Relaxed structures from a DFT study of a (110) superlattice of rutile TiO2 and SiO2; 2 and 2 cation planes in turn, stress-free

They can include metastable forms, forms that only their symmetry keeps from distorting, and reference structures, such as a clean host or a free molecule. Many lattices were held, and may come from another functional. Learned potentials proposed many of the starting structures, and made any amorphous part.

A crystal, started in the rutile structure (TiSiO4), relaxed in PBEsol with the lattice free:
{"group": "Pma2", "cell": {"a": 6.272, "b": 12.488, "c": 2.806}, "sites": [["O", "2c", 0.25, 0.2925, 0.9961], ["O", "2c", 0.25, 0.4744, 0.9967], ["O", "2c", 0.25, 0.7616, 0.9956], ["O", "2c", 0.25, 0.9718, 0.9983], ["O", "4d", 0.0528, 0.132, 0.4941], ["O", "4d", 0.0586, 0.6179, 0.4968], ["Si", "2c", 0.25, 0.3835, 0.4965], ["Si", "2c", 0.25, 0.6186, 0.9975], ["Ti", "2c", 0.25, 0.1331, 0.9952], ["Ti", "2c", 0.25, 0.8681, 0.5217]]}

A crystal, started in the rutile structure (TiSiO4), relaxed in r2SCAN+rVV10 with the lattice free:
{"group": "Pmma", "cell": {"a": 6.255, "b": 2.806, "c": 12.434}, "sites": [["O", "2f", 0.25, 0.5, 0.0254], ["O", "2f", 0.25, 0.5, 0.2072], ["O", "2f", 0.25, 0.5, 0.5286], ["O", "2f", 0.25, 0.5, 0.739], ["O", "4i", 0.0527, 0, 0.3679], ["O", "4i", 0.0583, 0, 0.8823], ["Si", "2e", 0.25, 0, 0.1163], ["Si", "2f", 0.25, 0.5, 0.8816], ["Ti", "2e", 0.25, 0, 0.6325], ["Ti", "2f", 0.25, 0.5, 0.367]]}

A crystal, started in the rutile structure (TiSiO4), relaxed in LDA with the lattice free:
{"group": "Pma2", "cell": {"a": 6.22, "b": 12.375, "c": 2.791}, "sites": [["O", "2c", 0.25, 0.292, 0.9978], ["O", "2c", 0.25, 0.4745, 0.998], ["O", "2c", 0.25, 0.7618, 0.9978], ["O", "2c", 0.25, 0.972, 0.9984], ["O", "4d", 0.0525, 0.1318, 0.4972], ["O", "4d", 0.0579, 0.618, 0.498], ["Si", "2c", 0.25, 0.3833, 0.4979], ["Si", "2c", 0.25, 0.6187, 0.9982], ["Ti", "2c", 0.25, 0.1327, 0.9974], ["Ti", "2c", 0.25, 0.8682, 0.5034]]}
